Relaxed point defects in Bi12SnO20 (I23)

Each is one defect in a periodic cell, named by the atoms that it adds and removes. Nearby atoms may have rearranged, and its site needn't be the most stable one. Unless it was free, the lattice is the bulk crystal's, which may come from another functional.

One interstitial Sn atom (Bi24O40Sn3, charge +3, atomic moments summing to 0.8 μB), loosely relaxed in r2SCAN:
67
Lattice="0 0 -10.2601 0 10.2601 0 10.2601 0 0" pbc="T T T"
O 6.505 2.571 -10.175
Bi 8.468 6.962 -10.183
Bi 1.87 3.339 -10.138
O 3.811 7.688 -10.139
O 1.163 9.138 -9.156
O 9.158 1.142 -9.056
O 2.64 5.024 -8.914
O 7.719 5.29 -8.909
Bi 5.254 3.346 -8.493
O 8.489 8.421 -8.454
Bi 6.989 10.078 -8.506
Bi 3.377 0.173 -8.448
Bi 4.986 6.95 -8.426
O 2.068 2.022 -8.313
O 0.169 6.417 -7.811
O 5.075 1.399 -7.716
O 10.164 3.799 -7.708
O 5.275 8.907 -7.722
Bi 0.084 8.398 -7.237
Bi 0.3 1.855 -7.094
O 7.046 3.331 -7.06
O 3.151 7.105 -7.108
Bi 8.468 5.054 -6.986
Bi 1.902 5.241 -6.958
O 7.468 0.208 -6.495
O 2.537 10.156 -6.533
O 4.03 3.987 -6.28
O 6.313 6.3 -6.207
Bi 6.596 2.077 -5.374
O 8.699 8.162 -5.358
Bi 3.234 8.423 -5.303
O 1.308 2.609 -5.245
Sn 5.131 5.132 -5.13
Sn 8.95 10.258 -5.13
Bi 3.235 1.838 -4.963
O 1.308 7.652 -5.022
O 8.704 2.095 -4.908
Bi 6.591 8.184 -4.891
O 6.317 3.963 -4.057
O 4.03 6.278 -3.979
O 7.465 10.051 -3.768
O 2.541 0.104 -3.734
Bi 1.905 5.017 -3.304
Bi 8.468 5.21 -3.286
O 3.153 3.154 -3.158
O 7.045 6.929 -3.209
Bi 0.304 8.404 -3.169
Bi 0.081 1.863 -3.025
O 10.163 6.46 -2.558
O 5.272 1.353 -2.541
O 0.172 3.845 -2.453
O 5.083 8.863 -2.545
O 2.075 8.233 -1.955
Bi 6.986 0.179 -1.758
O 8.485 1.841 -1.814
Bi 4.986 3.309 -1.833
Bi 5.26 6.913 -1.772
Bi 3.382 10.088 -1.819
O 7.72 4.973 -1.362
O 2.642 5.234 -1.347
O 9.166 9.12 -1.206
O 1.159 1.128 -1.105
O 3.805 2.569 -0.124
Bi 8.463 3.3 -0.085
Bi 1.877 6.918 -0.125
O 6.511 7.692 -0.096
Sn 10.215 0.002 0.001

O in place of one Bi atom (Bi23O41Sn2, charge +1), loosely relaxed in r2SCAN:
66
Lattice="0 0 -10.2601 0 10.2601 0 10.2601 0 0" pbc="T T T"
O 6.5 2.503 -10.08
O 3.682 7.735 -10.134
Bi 8.4 6.888 -10.046
O 8.941 0.999 -9.233
O 1.11 9.048 -9.145
O 2.576 5.136 -8.99
O 7.707 5.178 -8.816
Bi 4.906 6.918 -8.551
Bi 5.244 3.294 -8.477
Bi 7.074 10.122 -8.415
Bi 3.403 10.239 -8.412
O 8.287 8.277 -8.276
O 1.993 2.28 -8.125
O 0.218 3.582 -7.928
O 5.087 8.898 -7.819
O 4.953 1.364 -7.721
O 0.136 6.494 -7.672
O 0.695 2.344 -7.638
O 6.946 3.196 -6.973
Bi 1.896 5.323 -7.024
O 3.214 7.034 -7
Bi 10.129 8.465 -6.955
Bi 8.216 4.955 -6.81
O 2.583 10.109 -6.51
O 7.641 0.065 -6.419
O 3.867 4.109 -6.28
O 6.415 6.116 -6.25
Bi 6.892 1.819 -5.201
O 8.896 7.69 -5.23
Bi 3.287 8.448 -5.206
Sn 5.1 5.125 -5.13
Bi 3.167 1.901 -5.027
O 1.339 7.724 -5.028
O 1.293 2.813 -4.918
Bi 6.96 8.424 -4.943
O 8.713 2.723 -4.794
O 6.195 3.968 -3.979
O 4.041 6.325 -3.993
O 2.576 0.152 -3.782
O 7.691 10.095 -3.731
Bi 10.097 1.841 -3.448
Bi 1.799 4.852 -3.413
Bi 0.091 8.428 -3.285
O 3.301 3.207 -3.168
Bi 8.432 5.229 -3.241
O 7.069 7.032 -3.145
O 10.169 6.46 -2.585
O 5.009 8.905 -2.553
O 5.324 1.339 -2.542
O 0.161 3.718 -2.471
O 1.934 8.384 -1.954
O 8.333 1.876 -1.876
Bi 5.108 3.307 -1.892
Bi 5.241 6.937 -1.918
Bi 7.007 0.1 -1.765
Bi 3.29 10.169 -1.826
O 2.506 5.204 -1.41
O 7.744 4.918 -1.293
O 9.173 9.045 -1.157
O 1.199 1.182 -1.024
Bi 1.71 7.058 -0.202
O 3.797 2.648 -0.118
Bi 8.473 3.13 -0.108
Bi 1.891 3.479 -0.105
O 6.43 7.57 -0.064
Sn 0.007 10.234 -0.023

O in place of one Bi atom (Bi23O41Sn2, charge -1), loosely relaxed in r2SCAN:
66
Lattice="0 0 -10.2601 0 10.2601 0 10.2601 0 0" pbc="T T T"
Sn 0.105 0.131 -10.175
O 6.479 2.554 -10.068
O 3.711 7.701 -10.142
Bi 8.411 6.916 -9.983
O 8.788 0.987 -9.365
O 1.128 9.028 -9.163
O 2.597 5.011 -8.945
O 1.364 1.69 -8.789
O 7.736 5.166 -8.815
Bi 4.846 6.925 -8.476
Bi 5.183 3.322 -8.439
Bi 7.004 10.113 -8.381
Bi 3.3 10.255 -8.447
O 8.247 8.31 -8.226
O 0.18 3.583 -7.974
O 5.051 8.894 -7.751
O 4.793 1.421 -7.697
O 0.042 6.463 -7.66
O 0.797 2.323 -7.568
O 3.099 7.065 -7.085
O 6.922 3.162 -6.98
Bi 1.785 5.226 -7.019
Bi 10.133 8.441 -6.929
Bi 8.308 4.839 -6.823
O 2.526 10.138 -6.526
O 7.596 0.09 -6.392
O 3.964 4.06 -6.268
O 6.491 6.098 -6.217
Bi 3.29 8.428 -5.302
Bi 6.901 1.834 -5.155
O 8.925 7.745 -5.173
Sn 5.171 5.098 -5.12
Bi 3.187 1.926 -5.037
O 1.339 7.752 -5.021
O 1.343 2.858 -4.867
Bi 6.976 8.436 -4.895
O 8.735 2.751 -4.848
O 4.097 6.343 -4.047
O 6.26 3.985 -3.924
O 2.648 0.157 -3.789
O 7.724 10.129 -3.709
Bi 10.123 1.893 -3.437
Bi 1.889 4.903 -3.431
O 3.371 3.257 -3.188
Bi 8.499 5.304 -3.208
Bi 0.141 8.529 -3.221
O 7.126 7.102 -3.092
O 5.349 1.352 -2.475
O 0.173 3.801 -2.518
O 10.184 6.561 -2.509
O 5.054 8.914 -2.534
O 2.01 8.37 -1.978
O 8.3 2.001 -1.93
Bi 5.283 6.955 -1.873
Bi 5.127 3.327 -1.832
Bi 3.364 10.193 -1.84
Bi 7.136 0.164 -1.706
O 2.589 5.28 -1.441
O 7.782 5.011 -1.268
O 1.196 1.188 -1.194
O 9.288 9.198 -1.146
Bi 1.739 7.036 -0.272
O 3.76 2.637 -0.135
Bi 8.468 3.178 -0.057
Bi 1.821 3.436 -0.136
O 6.445 7.591 -0.035

O in place of one Bi atom (Bi23O41Sn2, charge -3), loosely relaxed in r2SCAN:
66
Lattice="0 0 -10.2601 0 10.2601 0 10.2601 0 0" pbc="T T T"
Bi 8.472 3.119 -10.217
O 3.796 7.61 -10.166
Bi 1.878 3.177 -10.119
O 6.467 2.545 -10.017
Bi 8.467 6.852 -9.969
O 8.86 0.952 -9.4
O 2.662 5.073 -9.001
O 1.107 9.123 -9.031
O 7.55 5.31 -8.765
O 0.24 4.098 -8.548
Bi 3.257 0.12 -8.426
Bi 4.952 3.147 -8.414
Bi 4.964 6.837 -8.419
Bi 6.937 10.063 -8.389
O 2.559 2.191 -8.271
O 8.348 8.337 -8.263
O 9.469 3.331 -7.86
O 5.206 8.773 -7.674
O 5.056 1.203 -7.627
O 0.144 6.601 -7.647
Bi 1.737 5.185 -7.09
O 3.193 6.944 -7.039
Bi 10.152 8.546 -6.938
O 6.741 3.31 -6.844
Bi 8.237 4.869 -6.83
O 2.532 10.046 -6.506
O 7.614 0.105 -6.426
O 3.882 3.998 -6.228
O 6.271 6.233 -6.222
Bi 3.359 8.33 -5.323
Bi 6.839 1.823 -5.191
O 8.931 7.739 -5.185
Bi 3.14 1.87 -5.078
Sn 5.11 5.064 -5.133
O 1.399 7.69 -5.016
O 1.285 2.75 -4.915
Bi 6.981 8.414 -4.907
O 8.689 2.7 -4.817
O 6.274 4.013 -3.952
O 4.039 6.282 -4.006
O 2.635 0.118 -3.759
O 7.732 10.125 -3.717
Bi 10.063 1.847 -3.441
Bi 1.885 4.847 -3.411
Bi 0.195 8.438 -3.276
O 3.399 3.216 -3.247
Bi 8.486 5.243 -3.209
O 7.152 7.085 -3.12
O 5.397 1.339 -2.555
O 10.241 6.472 -2.584
O 0.141 3.739 -2.537
O 5.072 8.864 -2.526
O 8.316 1.94 -1.892
O 1.997 8.337 -1.928
Bi 5.132 3.293 -1.842
Bi 5.357 6.915 -1.824
Bi 3.352 10.113 -1.82
Bi 7.078 0.147 -1.739
O 2.606 5.217 -1.445
O 7.777 5.034 -1.261
O 9.216 9.001 -1.21
O 1.24 1.06 -0.988
O 3.874 2.469 -0.269
Bi 1.857 6.856 -0.23
O 6.528 7.62 -0.06
Sn 10.255 10.161 -0.007

O in place of one Bi atom (Bi23O41Sn2, charge -2, atomic moments summing to 0.9 μB), loosely relaxed in r2SCAN:
66
Lattice="0 0 -10.2601 0 10.2601 0 10.2601 0 0" pbc="T T T"
Sn 0.002 10.176 -10.257
O 3.776 7.612 -10.177
Bi 1.907 3.164 -10.11
O 6.443 2.521 -10.044
Bi 8.457 6.871 -10.006
O 8.911 1 -9.344
O 2.65 5.087 -8.97
O 1.113 9.106 -9.042
O 7.557 5.314 -8.775
O 0.189 4.061 -8.456
Bi 4.966 6.873 -8.48
Bi 3.28 0.115 -8.409
Bi 4.974 3.159 -8.407
Bi 6.961 10.083 -8.407
O 2.582 2.195 -8.26
O 8.354 8.325 -8.286
O 9.555 3.303 -7.759
O 0.171 6.561 -7.668
O 5.22 8.792 -7.707
O 5.086 1.208 -7.63
Bi 1.848 5.269 -7.019
O 3.238 6.981 -7.013
Bi 10.151 8.51 -6.966
O 6.745 3.328 -6.854
Bi 8.125 4.981 -6.803
O 2.534 10.065 -6.492
O 7.638 0.1 -6.439
O 3.899 4.023 -6.252
O 6.33 6.184 -6.193
Bi 3.355 8.373 -5.273
Bi 6.858 1.814 -5.21
O 8.914 7.697 -5.225
Bi 3.132 1.86 -5.077
Sn 5.102 5.055 -5.102
O 1.408 7.676 -5.006
O 1.275 2.743 -4.895
Bi 6.984 8.426 -4.925
O 8.701 2.686 -4.839
O 6.285 3.998 -3.952
O 4.07 6.31 -4.001
O 2.619 0.124 -3.755
O 7.73 10.117 -3.73
Bi 10.065 1.832 -3.471
Bi 1.846 4.825 -3.374
O 3.406 3.235 -3.271
Bi 0.19 8.416 -3.266
Bi 8.477 5.24 -3.218
O 7.146 7.082 -3.132
O 5.369 1.327 -2.562
O 10.215 6.461 -2.558
O 0.122 3.715 -2.531
O 5.065 8.866 -2.538
O 8.288 1.929 -1.902
Bi 5.128 3.295 -1.868
Bi 5.341 6.91 -1.861
O 1.99 8.322 -1.935
Bi 7.049 0.123 -1.762
Bi 3.345 10.108 -1.817
O 2.559 5.162 -1.4
O 7.751 5.012 -1.283
O 9.213 9.023 -1.198
O 1.255 1.082 -0.969
O 3.84 2.48 -0.302
Bi 1.827 6.855 -0.212
O 6.511 7.617 -0.074
Bi 8.427 3.107 -0.048

O in place of one Sn atom (Bi24O41Sn, charge +2), loosely relaxed in r2SCAN:
66
Lattice="0 0 -10.2601 0 10.2601 0 10.2601 0 0" pbc="T T T"
O 6.574 2.539 -10.184
Bi 1.925 3.284 -10.216
O 6.467 7.621 -10.247
O 3.76 7.698 -10.204
O 10.099 10.211 -10.125
Bi 8.426 6.915 -9.879
O 9.169 0.826 -9.356
O 0.595 9.412 -9.177
O 2.27 5.098 -9.043
O 7.685 5.103 -8.871
Bi 3.165 0.173 -8.591
Bi 5.373 3.298 -8.472
Bi 4.899 6.915 -8.39
Bi 6.821 9.982 -8.366
O 2.05 2.076 -8.323
O 8.037 8.113 -8.076
O 4.943 1.306 -7.911
O 10.108 3.737 -7.718
O 10.184 6.499 -7.672
O 5.102 8.859 -7.635
O 2.99 7.126 -7.221
Bi 0.245 1.775 -7.067
O 7.169 2.974 -7.101
Bi 1.669 5.3 -7.05
Bi 8.36 4.841 -6.889
Bi 9.87 8.443 -6.9
O 2.405 10.215 -6.567
O 7.612 10.259 -6.43
O 3.918 4.009 -6.266
O 6.204 6.249 -6.292
Bi 3.23 8.487 -5.508
Bi 6.976 1.782 -5.253
O 1.323 2.548 -5.293
Bi 3.33 1.975 -5.157
O 8.954 2.459 -5.051
Sn 5.098 5.115 -5.12
O 8.858 7.712 -5.075
O 1.292 7.752 -5.062
Bi 6.883 8.406 -4.824
O 6.34 3.963 -4.1
O 2.604 0.164 -3.888
O 4.014 6.255 -3.93
O 7.696 10.131 -3.671
Bi 10.113 1.897 -3.359
Bi 1.937 5.058 -3.405
Bi 0.204 8.487 -3.354
O 3.286 3.254 -3.292
Bi 8.486 5.378 -3.264
O 7.095 7.121 -3.02
O 0.143 3.829 -2.644
O 10.226 6.577 -2.535
O 5.15 1.217 -2.351
O 5.107 8.87 -2.42
O 8.256 2.066 -2.062
O 2.114 8.302 -2.116
Bi 3.404 10.017 -2.065
Bi 5.094 3.308 -1.939
Bi 7.102 0.247 -1.688
Bi 5.304 6.866 -1.705
O 2.521 5.305 -1.415
O 7.772 5.038 -1.311
O 2.468 0.839 -0.671
O 9.298 9.318 -0.711
Bi 1.801 6.99 -0.279
Bi 8.499 3.319 -0.192
O 3.977 3.117 -0.069

O in place of one Sn atom (Bi24O41Sn, charge -2), loosely relaxed in r2SCAN:
66
Lattice="0 0 -10.2601 0 10.2601 0 10.2601 0 0" pbc="T T T"
Bi 1.862 3.274 -10.153
Bi 8.392 6.988 -10.245
O 3.678 7.743 -10.186
O 6.577 2.537 -10.132
O 0.131 -0.001 -9.697
O 7.776 5.061 -8.981
O 2.538 5.205 -8.933
O 1.008 9.35 -8.935
O 9.448 0.669 -8.797
Bi 7.032 10.047 -8.476
Bi 3.305 0.235 -8.434
Bi 5.423 3.336 -8.375
Bi 4.872 6.946 -8.424
O 2.098 2.084 -8.269
O 8.183 8.172 -8.34
O 5.248 8.925 -7.811
O 5.083 1.367 -7.735
O 10.258 3.768 -7.606
O 0.054 6.51 -7.611
O 7.257 3.024 -7.149
O 3.064 7.299 -7.147
Bi 8.479 4.92 -7.028
Bi 1.878 5.421 -6.97
Bi 9.926 8.482 -6.931
Bi 0.372 1.829 -6.841
O 2.628 0.069 -6.464
O 7.684 10.208 -6.496
O 6.198 6.302 -6.361
O 4.147 4.084 -6.171
Bi 7.063 1.771 -5.276
O 8.755 7.667 -5.16
Bi 3.17 8.561 -5.232
O 1.515 2.676 -5.102
O 1.223 7.86 -5.056
O 9.011 2.457 -5
Sn 5.253 5.25 -4.956
Bi 6.777 8.337 -5.034
Bi 3.506 2.025 -4.892
O 6.348 3.842 -4.055
O 3.838 6.324 -4.038
O 2.646 0.196 -3.786
O 7.55 10.091 -3.809
O 6.614 6.566 -3.556
Bi 1.837 5.051 -3.382
Bi 8.465 5.103 -3.414
O 3.391 3.461 -3.214
Bi 10.148 8.484 -3.193
Bi 0.048 1.752 -3.126
O 10.091 6.457 -2.671
O 0.079 3.787 -2.596
O 5.091 8.879 -2.555
O 5.13 1.363 -2.523
O 8.419 1.807 -1.906
Bi 5.041 6.932 -1.857
O 1.775 8.433 -1.925
Bi 3.149 0.007 -1.765
Bi 5.138 3.309 -1.81
Bi 6.989 10.235 -1.8
O 8.529 8.6 -1.575
O 1.61 1.604 -1.469
O 7.809 4.879 -1.426
O 2.432 5.388 -1.392
Bi 8.527 3.228 -0.197
Bi 1.713 7.058 -0.173
O 6.357 7.431 -0.115
O 3.889 2.777 -0.046

O in place of one Sn atom (Bi24O41Sn, charge -4), loosely relaxed in r2SCAN:
66
Lattice="0 0 -10.2601 0 10.2601 0 10.2601 0 0" pbc="T T T"
Bi 1.752 3.074 -10.189
O 3.832 7.571 -10.201
O 9.083 1.235 -9.094
O 2.54 5.013 -8.93
O 7.782 5.215 -8.938
O 1.465 8.75 -8.836
Bi 5.166 3.274 -8.472
Bi 5.094 6.909 -8.502
Bi 3.134 10.224 -8.534
O 1.909 1.823 -8.367
O 8.39 8.375 -8.436
Bi 6.973 10.213 -8.446
O 8.188 2.082 -8.186
O 5.07 1.33 -7.772
O 5.266 8.872 -7.84
O 0.09 6.477 -7.679
O 0.009 3.809 -7.582
O 3.349 6.989 -7.083
Bi 10.223 8.497 -7.141
Bi 0.053 1.813 -6.96
Bi 8.481 5.096 -6.992
Bi 1.907 5.265 -6.96
O 6.634 3.627 -6.642
O 2.697 10.085 -6.493
O 7.593 0.01 -6.449
O 3.9 3.967 -6.34
O 6.357 6.361 -6.295
Sn 5.333 4.934 -5.34
Bi 3.381 8.296 -5.293
Bi 6.98 1.792 -5.172
O 1.387 2.419 -5.247
O 8.927 7.716 -5.243
Bi 3.347 1.752 -5.062
O 8.932 2.483 -5.058
O 1.412 7.664 -5.109
Bi 6.96 8.363 -5.006
O 4.162 6.102 -4.158
O 6.286 3.915 -3.907
O 2.664 0.054 -3.816
O 7.675 10.17 -3.787
Bi 1.946 4.952 -3.376
Bi 8.488 5.199 -3.363
O 3.239 3.16 -3.305
O 7.099 6.957 -3.263
Bi 0.09 8.442 -3.257
Bi 0.009 1.722 -3.12
O 0.17 3.763 -2.668
O 10.191 6.439 -2.678
O 5.236 1.332 -2.551
O 5.087 8.841 -2.596
Bi 5.315 6.878 -1.959
O 8.404 1.901 -1.918
Bi 4.989 3.298 -1.898
O 1.927 8.322 -1.932
Bi 7.135 0.057 -1.772
Bi 3.249 10.15 -1.816
O 8.878 8.847 -1.491
O 1.475 1.377 -1.424
O 7.808 5.022 -1.408
O 2.596 5.19 -1.422
O 6.507 7.602 -0.183
O 3.778 2.569 -0.093
Bi 8.437 3.312 -0.08
Bi 1.834 6.971 -0.094
O 6.444 2.681 0.001
Bi 8.549 7.159 -0.029

O in place of one Sn atom (Bi24O41Sn, charge +1, atomic moments summing to 0.9 μB), loosely relaxed in r2SCAN:
66
Lattice="0 0 -10.2601 0 10.2601 0 10.2601 0 0" pbc="T T T"
O 6.553 2.518 -10.182
Bi 1.854 3.235 -10.204
O 3.714 7.681 -10.148
O 10.115 10.135 -10.131
Bi 8.401 6.897 -9.925
O 9.231 0.687 -9.306
O 0.699 9.317 -9.249
O 2.448 5.112 -8.997
O 7.685 5.108 -8.871
Bi 3.248 0.201 -8.525
Bi 5.331 3.289 -8.463
Bi 4.835 6.906 -8.38
Bi 6.877 9.948 -8.392
O 2.026 2.036 -8.324
O 8.083 8.106 -8.095
O 4.971 1.317 -7.8
O 10.129 3.724 -7.691
O 10.244 6.477 -7.659
O 5.093 8.885 -7.698
O 7.114 3.035 -7.094
O 3.016 7.13 -7.13
Bi 0.255 1.784 -6.973
Bi 1.743 5.279 -7.042
Bi 8.365 4.857 -6.896
Bi 9.928 8.421 -6.904
O 2.503 10.19 -6.588
O 7.629 0.002 -6.449
O 4.014 3.987 -6.298
O 6.246 6.234 -6.225
Bi 3.267 8.483 -5.365
O 1.404 2.546 -5.275
Bi 7.03 1.772 -5.246
Bi 3.4 1.93 -5.109
O 9.001 2.445 -5.073
Sn 5.105 5.098 -5.077
O 8.875 7.697 -5.107
O 1.298 7.807 -5.006
Bi 6.893 8.366 -4.857
O 6.345 4.009 -3.98
O 3.987 6.317 -3.994
O 2.673 0.127 -3.897
O 7.674 10.119 -3.695
O 3.402 3.378 -3.394
Bi 1.912 5.051 -3.4
Bi 10.208 1.833 -3.269
Bi 8.46 5.324 -3.262
Bi 0.172 8.477 -3.276
O 7.086 7.091 -3.044
O 0.176 3.803 -2.635
O 5.24 1.379 -2.491
O 10.199 6.542 -2.517
O 5.055 8.986 -2.428
O 8.34 2.011 -2.012
O 2.027 8.342 -2.031
Bi 5.065 3.379 -1.882
Bi 3.236 10.199 -1.919
Bi 6.992 0.261 -1.746
Bi 5.234 6.999 -1.749
O 1.688 1.438 -1.466
O 2.557 5.278 -1.419
O 7.805 4.979 -1.297
O 9.302 9.246 -0.692
Bi 1.766 6.956 -0.264
Bi 8.496 3.259 -0.171
O 3.87 2.714 -0.094
O 6.449 7.626 -0.001

O in place of one Sn atom (Bi24O41Sn, charge -1, atomic moments summing to 0.9 μB), loosely relaxed in r2SCAN:
66
Lattice="0 0 -10.2601 0 10.2601 0 10.2601 0 0" pbc="T T T"
Bi 1.846 3.241 -10.155
Bi 8.419 7.025 -10.201
O 3.697 7.729 -10.197
O 6.551 2.559 -10.138
O 0.024 0.014 -9.894
O 0.863 9.443 -9.196
O 9.439 0.718 -9.082
O 7.741 5.064 -8.961
O 2.552 5.188 -8.943
Bi 3.331 0.271 -8.429
Bi 5.408 3.351 -8.373
Bi 4.863 6.93 -8.428
Bi 6.956 10.015 -8.433
O 2.051 2.057 -8.28
O 8.214 8.217 -8.321
O 5.213 8.924 -7.795
O 5.057 1.361 -7.733
O 10.238 3.766 -7.592
O 0.041 6.503 -7.593
O 3.066 7.271 -7.151
O 7.215 3.029 -7.125
Bi 8.455 4.919 -7.014
Bi 1.873 5.396 -6.985
Bi 0.348 1.853 -6.772
Bi 9.934 8.441 -6.823
O 2.565 0.024 -6.501
O 7.702 10.229 -6.495
O 6.187 6.334 -6.357
O 4.157 4.05 -6.16
Bi 7.08 1.777 -5.245
O 1.522 2.665 -5.172
O 8.755 7.671 -5.182
Bi 3.159 8.552 -5.246
O 1.214 7.84 -5.06
O 9.034 2.45 -5.004
Sn 5.263 5.242 -4.981
Bi 6.766 8.354 -4.996
Bi 3.517 2.015 -4.909
O 6.36 3.869 -4.052
O 3.872 6.29 -4.02
O 2.64 0.192 -3.79
O 7.606 10.069 -3.776
O 6.695 6.627 -3.531
Bi 1.857 5.05 -3.396
Bi 8.482 5.107 -3.394
O 3.324 3.387 -3.212
Bi 0.045 1.75 -3.056
Bi 10.179 8.49 -3.124
O 0.11 3.792 -2.575
O 10.096 6.46 -2.621
O 5.144 8.88 -2.57
O 5.143 1.364 -2.532
O 8.431 1.829 -1.88
Bi 5.109 6.941 -1.854
O 1.809 8.407 -1.928
Bi 5.104 3.299 -1.805
Bi 7.016 10.242 -1.779
Bi 3.184 10.257 -1.78
O 1.559 1.509 -1.38
O 7.785 4.898 -1.422
O 2.485 5.362 -1.412
O 8.655 8.706 -1.442
Bi 8.495 3.284 -0.177
Bi 1.758 6.987 -0.207
O 6.392 7.508 -0.097
O 3.869 2.72 -0.042

Bi in place of one O atom (Bi25O39Sn2, charge +1), loosely relaxed in r2SCAN:
66
Lattice="0 0 -10.2601 0 10.2601 0 10.2601 0 0" pbc="T T T"
Bi 8.361 6.902 -10.247
O 6.378 2.266 -10.146
Bi 8.425 2.835 -10.082
O 3.742 7.794 -10.05
Bi 1.88 3.092 -9.79
O 9.193 0.903 -9.162
O 2.677 5.113 -8.964
O 7.74 5.157 -9.032
O 1.047 9.028 -8.988
Bi 5.268 3.172 -8.467
Bi 7.023 9.989 -8.519
Bi 4.979 6.895 -8.425
O 8.33 8.199 -8.321
Bi 3.381 10.251 -8.264
O 2.167 1.918 -8.047
O 10.204 3.598 -7.795
O 0.163 6.433 -7.66
O 5.288 8.837 -7.665
O 5.084 1.248 -7.642
O 7.197 3.059 -7.252
Bi 8.507 4.906 -7.101
Bi 10.079 8.42 -7.077
Bi 1.965 5.289 -6.978
O 3.237 7.082 -6.931
Bi 0.245 1.753 -6.798
O 7.75 0.058 -6.561
O 4.032 3.981 -6.32
O 6.414 6.215 -6.318
O 2.561 10.112 -6.345
Bi 6.975 1.802 -5.404
Sn 5.222 5.09 -5.233
O 8.855 7.705 -5.213
Bi 6.893 8.472 -5.155
O 8.932 2.496 -5.055
O 1.363 2.62 -5.135
Bi 3.388 8.476 -5.079
Bi 3.33 1.906 -4.843
O 1.546 7.621 -4.551
O 4.17 6.286 -4.081
O 6.339 3.99 -4.045
O 7.58 10.144 -3.855
Bi 8.198 5.637 -3.688
O 2.486 0.259 -3.627
Bi 2.121 5.31 -3.638
O 6.85 7.205 -3.278
Bi 0.012 8.635 -3.324
Bi 10.021 1.88 -3.192
O 3.319 3.427 -3.194
O 5.131 1.342 -2.63
O 9.805 6.743 -2.611
O 4.548 8.778 -2.62
Bi 6.934 0.034 -1.869
Bi 5.117 3.276 -1.855
O 8.221 1.777 -1.83
O 2.799 6.105 -1.781
Bi 5.005 6.906 -1.826
Bi 3.25 0.021 -1.694
Bi 0.026 4.484 -1.648
O 8.075 4.955 -1.643
O 1.407 8.838 -1.473
O 8.908 9.193 -1.183
O 1.139 1.305 -0.94
O 3.825 2.587 -0.137
Bi 1.794 7.04 -0.059
O 6.405 7.62 -0.051
Sn 0.107 10.059 -0.149

Bi in place of one O atom (Bi25O39Sn2, charge +3), loosely relaxed in r2SCAN:
66
Lattice="0 0 -10.2601 0 10.2601 0 10.2601 0 0" pbc="T T T"
Sn 10.238 0.008 -10.253
Bi 8.325 3.442 -10.225
O 6.402 2.671 -10.089
Bi 1.868 3.427 -10.056
Bi 8.506 7.053 -10.087
O 3.856 7.759 -10.117
O 9.153 1.24 -9.16
O 1.213 9.211 -9.153
O 2.625 5.076 -8.849
O 7.647 5.436 -8.816
Bi 3.338 0.168 -8.425
Bi 5.145 3.386 -8.39
Bi 5.04 6.994 -8.376
O 8.463 8.518 -8.408
Bi 6.974 10.184 -8.429
O 2.029 2.041 -8.31
O 10.134 3.904 -7.807
O 0.115 6.516 -7.728
O 5.303 8.948 -7.653
O 5.011 1.432 -7.627
Bi 0.155 1.925 -7.258
O 7.006 3.348 -7.079
O 3.201 7.122 -7.078
Bi 10.191 8.466 -7.008
Bi 8.446 5.099 -6.919
Bi 1.854 5.374 -6.909
O 7.633 0.216 -6.453
O 2.566 10.138 -6.487
O 3.937 4.041 -6.197
O 6.248 6.38 -6.197
Bi 6.699 1.998 -5.405
O 8.863 7.749 -5.35
Bi 3.31 8.466 -5.27
O 1.172 2.37 -5.212
Sn 5.132 5.165 -5.129
Bi 3.176 1.828 -4.976
O 8.731 2.457 -4.999
O 1.404 7.614 -4.985
Bi 6.9 8.395 -5.027
Bi 9.648 0.545 -4.65
O 6.309 4.041 -4.021
O 3.967 6.197 -3.896
O 2.592 0.052 -3.76
O 7.699 10.196 -3.76
Bi 2.112 5.13 -3.304
Bi 8.262 5.272 -3.288
O 7.078 7.058 -3.228
Bi 0.239 8.205 -3.151
O 3.091 3.139 -3.101
Bi 0.107 2.403 -2.61
O 5.251 1.357 -2.471
O 10.205 6.251 -2.496
O 5.133 8.942 -2.492
O 2.063 8.202 -1.957
Bi 7.029 0.225 -1.773
Bi 4.958 3.313 -1.78
Bi 3.381 10.087 -1.823
O 8.387 2.079 -1.75
Bi 5.351 7 -1.71
O 7.624 5.092 -1.309
O 2.675 5.276 -1.296
O 9.182 9.129 -1.182
O 1.142 1.217 -1.081
O 3.772 2.617 -0.07
Bi 1.912 7.014 -0.064
O 6.561 7.804 -0.074

Bi in place of one O atom (Bi25O39Sn2, charge +5), loosely relaxed in r2SCAN:
66
Lattice="0 0 -10.2601 0 10.2601 0 10.2601 0 0" pbc="T T T"
O 6.713 2.53 -10.159
Bi 8.338 6.955 -10.215
O 3.554 7.766 -10.17
O 4.114 3.095 -10.064
O 9.129 1.171 -9.077
O 2.289 5.239 -9.059
O 1.063 9.106 -9.117
O 7.73 5.244 -8.894
Bi 5.002 6.826 -8.602
O 8.305 8.474 -8.578
Bi 3.249 9.53 -8.472
Bi 6.957 10.184 -8.499
Bi 5.755 3.435 -8.385
O 5.353 8.792 -7.884
O 10.178 6.667 -7.766
O 4.947 1.672 -7.407
O 0.04 3.979 -7.398
O 3.05 7.612 -7.372
Bi 2.838 2.282 -7.178
O 7.64 2.881 -7.098
Bi 1.736 5.631 -7.076
Bi 8.52 5.288 -6.951
Bi 9.934 8.645 -7.009
Bi 9.674 2.022 -6.879
O 3.93 4.227 -6.667
O 2.69 0.098 -6.53
O 7.732 0.057 -6.535
O 6.164 6.262 -6.45
O 8.753 7.643 -5.418
Sn 5.032 5.154 -5.271
Bi 6.918 1.71 -5.213
O 1.955 2.62 -5.241
O 1.225 7.868 -5.166
Bi 3.182 8.583 -5.178
Bi 6.8 8.32 -5.083
O 8.886 2.435 -4.796
O 6.074 3.877 -4.198
O 3.845 6.274 -4.166
Bi 3.688 1.84 -4.135
O 7.549 10.046 -3.816
O 2.599 0.109 -3.607
Bi 1.718 4.916 -3.416
Bi 8.314 5.101 -3.443
O 6.903 6.859 -3.362
Bi 10.239 8.335 -3.371
Bi 10.238 1.643 -3.144
O 10.091 6.318 -2.81
O 3.047 3.146 -2.57
O 4.925 8.838 -2.61
O 0.148 3.643 -2.486
O 5.294 1.387 -2.349
O 1.835 8.216 -2.094
Bi 5.11 6.836 -2.045
O 8.532 1.633 -1.777
Bi 6.934 10.209 -1.829
Bi 5.401 3.364 -1.585
Bi 3.165 9.838 -1.618
O 7.66 4.728 -1.487
O 2.445 5.375 -1.459
O 9.097 9.007 -1.161
O 1.148 1.018 -1.11
Bi 2.121 3.514 -0.337
Bi 8.708 3.211 -0.242
Bi 1.58 6.962 -0.193
O 6.312 7.462 -0.199
Sn 10.147 10.226 -0.017
